Relaxed structures: Ia-3 Mg3P2(100) on I4/mmm BaO2(001)

1 cell of Mg3P2(100) on 10 of BaO2(001), with [010] along [130]; the film is strained by +0.1% and +0.1% in the plane and −0.1% along its normal. The learned potential PET-MAD placed the film on the substrate, for up to three pairs of terminations. DFT then relaxed up to 6 Å on each side of the interface, with the rest of the substrate held and the rest of the film rigid, and the same atoms of each slab alone.

The strained slab of Ia-3 Mg3P2(100) alone (96 Mg and 64 P atoms), relaxed in r2SCAN+rVV10:
160
Lattice="3.7904 11.3711 0 -11.3711 3.7904 0 0 0 40.32" pbc="T T F"
Mg 0.011 9.41 7.039
P -5.822 3.799 7.886
P 0.891 7.521 8.102
P -0.594 11.281 8.381
P -8.161 7.545 8.551
Mg -7.295 5.272 9.117
Mg -9.036 9.71 9.309
Mg -5.745 1.933 9.406
Mg -4.411 4.578 9.646
Mg -2.582 0.981 9.708
Mg -0.694 6.661 9.741
Mg -2.366 10.276 9.773
Mg 0.656 9.354 9.915
Mg -9.739 6.749 10.237
Mg -6.532 8.287 10.22
Mg -6.226 13.247 10.632
P -7.247 10.646 11.044
P -3.641 12.026 11.025
P -9.034 4.437 11.062
P 2.545 10.65 11.05
P -3.425 2.752 11.203
P 0.449 4.96 11.212
P -5.315 6.372 11.235
P -1.463 8.529 11.289
Mg -1.392 3.74 12.409
Mg -7.829 2.663 12.481
Mg -3.52 7.539 12.465
Mg -8.38 12.437 12.513
Mg -7.382 5.785 12.653
Mg -8.844 9.311 12.677
Mg -5.378 11.01 12.741
Mg 1.12 12.184 12.746
Mg -10.88 4.074 12.77
Mg -4.459 4.504 12.818
Mg -2.24 10.552 12.771
Mg -0.417 6.764 12.885
P -2.438 5.649 13.899
P -6.228 13.23 13.899
P -0.811 1.948 14.181
P -6.497 3.843 14.181
P 1.621 7.455 14.181
P -4.065 9.35 14.181
P -8.123 7.544 14.463
P -0.543 11.335 14.463
Mg -5.255 2.119 15.54
Mg -10.155 6.373 15.54
Mg -6.092 8.715 15.54
Mg 0.38 9.179 15.54
Mg -1.689 3.963 15.618
Mg -3.187 7.335 15.618
Mg -7.839 12.33 15.618
Mg -4.618 14.129 15.618
Mg -2.328 0.813 15.93
Mg -7.029 5.662 15.93
Mg -9.218 9.427 15.93
Mg -2.548 10.485 15.93
P -3.386 2.806 17.17
P 0.315 4.433 17.17
P -9.071 4.701 17.17
P -5.191 6.865 17.17
P -1.49 8.492 17.17
P 2.211 10.118 17.17
P -7.176 10.387 17.17
P -3.296 12.551 17.17
Mg -11.113 3.741 18.411
Mg -4.443 4.8 18.411
Mg -0.433 6.498 18.411
Mg -5.134 11.347 18.411
Mg -9.734 6.645 18.723
Mg -6.513 8.444 18.723
Mg 0.206 9.649 18.723
Mg -1.292 13.021 18.723
Mg -7.988 3.029 18.8
Mg -1.516 3.494 18.8
Mg -3.36 7.804 18.8
Mg -8.259 12.059 18.8
P -2.438 5.649 19.877
P -6.228 13.23 19.877
P -0.274 1.769 20.159
P -5.96 3.664 20.159
P 1.084 7.634 20.159
P -4.602 9.529 20.159
P -8.123 7.544 20.442
P -0.543 11.335 20.442
Mg -2.302 1.134 21.519
Mg -7.201 5.389 21.519
Mg -9.046 9.7 21.519
Mg -2.574 10.164 21.519
Mg -4.049 4.75 21.596
Mg -0.827 6.548 21.596
Mg -5.479 11.544 21.596
Mg -6.977 14.916 21.596
Mg -5.428 1.846 21.908
Mg -10.129 6.695 21.908
Mg -6.118 8.393 21.908
Mg 0.552 9.452 21.908
P -3.386 2.806 23.148
P -9.071 4.701 23.148
P 0.494 4.97 23.148
P -5.37 6.328 23.148
P -1.49 8.492 23.148
P -7.176 10.387 23.148
P 2.389 10.655 23.148
P -3.475 12.014 23.148
Mg -8.013 2.708 24.389
Mg -1.343 3.766 24.389
Mg -3.533 7.532 24.389
Mg -8.234 12.38 24.389
Mg -7.375 5.858 24.701
Mg -8.872 9.23 24.701
Mg -2.153 10.435 24.701
Mg 1.068 12.234 24.701
Mg -10.941 4.014 24.778
Mg -4.469 4.478 24.778
Mg -0.407 6.82 24.778
Mg -5.306 11.074 24.778
P -2.438 5.649 25.855
P -6.228 13.23 25.855
P -0.811 1.948 26.138
P -6.497 3.843 26.138
P 1.621 7.455 26.138
P -4.065 9.35 26.138
P -8.123 7.544 26.42
P -0.543 11.335 26.42
Mg -10.144 6.429 27.412
Mg -6.103 8.687 27.49
Mg 0.317 9.12 27.541
Mg -4.521 14.006 27.529
Mg -5.178 2.193 27.573
Mg -1.712 3.873 27.629
Mg -7.899 12.379 27.561
Mg -3.19 7.42 27.657
Mg -2.176 0.754 27.79
Mg -2.736 10.542 27.815
Mg -7.04 5.651 27.853
Mg -9.169 9.451 27.909
P -9.103 4.655 29.002
P 0.361 4.438 29.097
P -5.255 6.823 29.083
P -7.136 10.443 29.11
P -1.53 8.781 29.248
P -3.309 2.539 29.27
P 2.05 10.129 29.262
P -3.118 12.54 29.293
Mg -0.547 11.325 29.652
Mg -0.806 6.461 30.038
Mg -4.048 4.899 30.078
Mg -11.225 3.858 30.372
Mg -8.195 2.927 30.529
Mg -9.831 6.538 30.534
Mg -7.994 12.212 30.595
Mg -6.172 8.61 30.669
Mg -4.792 11.252 30.892
Mg -1.528 3.487 31.008
Mg -3.232 7.948 31.188
P -2.393 5.66 31.72
P -6.178 13.271 31.919
P -0.033 1.913 32.192
P -4.746 9.387 32.405
Mg -10.575 3.784 33.222
